Relaxed structures: ScMn4P2

Films of ScMn4P2 were cut with (001) or (100) faces. Each has the bulk's composition, and bare surfaces. Indices refer to the conventional cell of the ordered crystal (P42/mnm). The in-plane lattice was held at the bulk's, and all atoms relaxed.

ScMn4P2 (P42/mnm), relaxed in PBEsol (GPAW):
{"group": "P4_2/mnm", "cell": {"a": 6.759, "c": 3.649}, "sites": [["Mn", "8i", 0.0871, 0.346, 0.5], ["P", "4f", 0.2135, 0.7865, 0.5], ["Sc", "2a", 0, 0, 0]]}

The (001) surface of ScMn4P2 (P42/mnm), 9.1 Å film, relaxed in r2SCAN (VASP) (doubtful):
35
Lattice="6.7682 0 0 0 6.7682 0 0 0 20.281" pbc="T T F"
P 1.918 1.918 6.396
P 4.85 4.85 6.396
Mn 3.9 0.921 6.537
Mn 5.847 2.868 6.537
Mn 0.921 3.9 6.537
Mn 2.868 5.847 6.537
Sc 0 0 6.622
Sc 3.384 3.384 8.233
Mn 2.344 0.597 8.342
P 5.317 1.451 8.271
Mn 0.597 2.344 8.342
Mn 6.172 4.424 8.342
P 1.451 5.317 8.271
Mn 4.424 6.172 8.342
Sc 0 0 10.14
Mn 3.991 1.058 10.14
P 1.971 1.971 10.14
Mn 5.71 2.778 10.14
Mn 1.058 3.991 10.14
P 4.798 4.798 10.14
Mn 2.778 5.71 10.14
Mn 2.344 0.597 11.939
Mn 0.597 2.344 11.939
Mn 6.172 4.424 11.939
Mn 4.424 6.172 11.939
P 5.317 1.451 12.01
Sc 3.384 3.384 12.048
P 1.451 5.317 12.01
Sc 0 0 13.659
Mn 3.9 0.921 13.744
Mn 5.847 2.868 13.744
Mn 0.921 3.9 13.744
Mn 2.868 5.847 13.744
P 1.918 1.918 13.885
P 4.85 4.85 13.885

The (001) surface of ScMn4P2 (P42/mnm), 9.1 Å film, relaxed in PBEsol (GPAW) (doubtful):
35
Lattice="6.7593 0 0 0 6.7593 0 0 0 20.281" pbc="T T F"
P 1.911 1.911 6.398
P 4.849 4.849 6.398
Mn 3.903 0.919 6.534
Mn 5.841 2.856 6.534
Mn 0.919 3.903 6.534
Mn 2.856 5.841 6.534
Sc 0 0 6.664
Sc 3.38 3.38 8.242
Mn 2.342 0.6 8.342
P 5.305 1.454 8.276
Mn 0.6 2.342 8.342
Mn 6.16 4.418 8.342
P 1.454 5.305 8.276
Mn 4.418 6.16 8.342
Sc 0 0 10.14
Mn 3.986 1.048 10.14
P 1.971 1.971 10.14
Mn 5.712 2.773 10.14
Mn 1.048 3.986 10.14
P 4.789 4.789 10.14
Mn 2.773 5.712 10.14
Mn 2.342 0.6 11.939
Mn 0.6 2.342 11.939
Mn 6.16 4.418 11.939
Mn 4.418 6.16 11.939
P 5.305 1.454 12.005
Sc 3.38 3.38 12.039
P 1.454 5.305 12.005
Sc 0 0 13.617
Mn 3.903 0.919 13.747
Mn 5.841 2.856 13.747
Mn 0.919 3.903 13.747
Mn 2.856 5.841 13.747
P 1.911 1.911 13.883
P 4.849 4.849 13.883

The (100) surface of ScMn4P2 (P42/mnm), 13.5 Å film, relaxed in r2SCAN (VASP) (doubtful):
28
Lattice="6.7682 0 0 0 3.6609 0 0 0 25.9945" pbc="T T F"
P 5.073 0 6.44
Mn 6.27 1.83 7.084
Mn 0.744 0 7.244
Sc 3.445 1.83 7.74
Mn 5.668 0 8.611
Mn 0.579 1.83 9.03
P 1.919 0 9.182
P 5.265 1.83 9.907
Mn 3.892 0 10.199
Mn 2.351 1.83 10.619
Sc 0.017 0 11.309
Mn 4.383 1.83 11.927
Mn 2.874 0 12.339
P 1.513 1.83 12.687
P 4.897 0 13.307
Mn 6.259 1.83 13.655
Mn 0.999 0 14.067
Sc 3.401 1.83 14.686
Mn 5.735 0 15.375
Mn 0.508 1.83 15.795
P 1.881 0 16.088
P 5.303 1.83 16.813
Mn 3.963 0 16.965
Mn 2.284 1.83 17.384
Sc 0.061 0 18.254
Mn 4.128 1.83 18.75
Mn 2.886 0 18.911
P 1.689 1.83 19.555

The (100) surface of ScMn4P2 (P42/mnm), 13.5 Å film, relaxed in PBEsol (GPAW) (doubtful):
28
Lattice="6.7593 0 0 0 3.6491 0 0 0 25.9945" pbc="T T F"
P 5.033 0 6.452
Mn 6.263 1.825 7.068
Mn 0.763 0 7.249
Sc 3.451 1.825 7.792
Mn 5.682 0 8.608
Mn 0.587 1.825 9.019
P 1.922 0 9.208
P 5.268 1.825 9.908
Mn 3.9 0 10.221
Mn 2.347 1.825 10.644
Sc 0.01 0 11.31
Mn 4.389 1.825 11.931
Mn 2.836 0 12.342
P 1.484 1.825 12.704
P 4.864 0 13.291
Mn 6.216 1.825 13.652
Mn 1.009 0 14.064
Sc 3.389 1.825 14.684
Mn 5.727 0 15.351
Mn 0.521 1.825 15.773
P 1.889 0 16.087
P 5.302 1.825 16.787
Mn 3.966 0 16.976
Mn 2.303 1.825 17.387
Sc 0.071 0 18.202
Mn 4.142 1.825 18.745
Mn 2.883 0 18.926
P 1.654 1.825 19.543
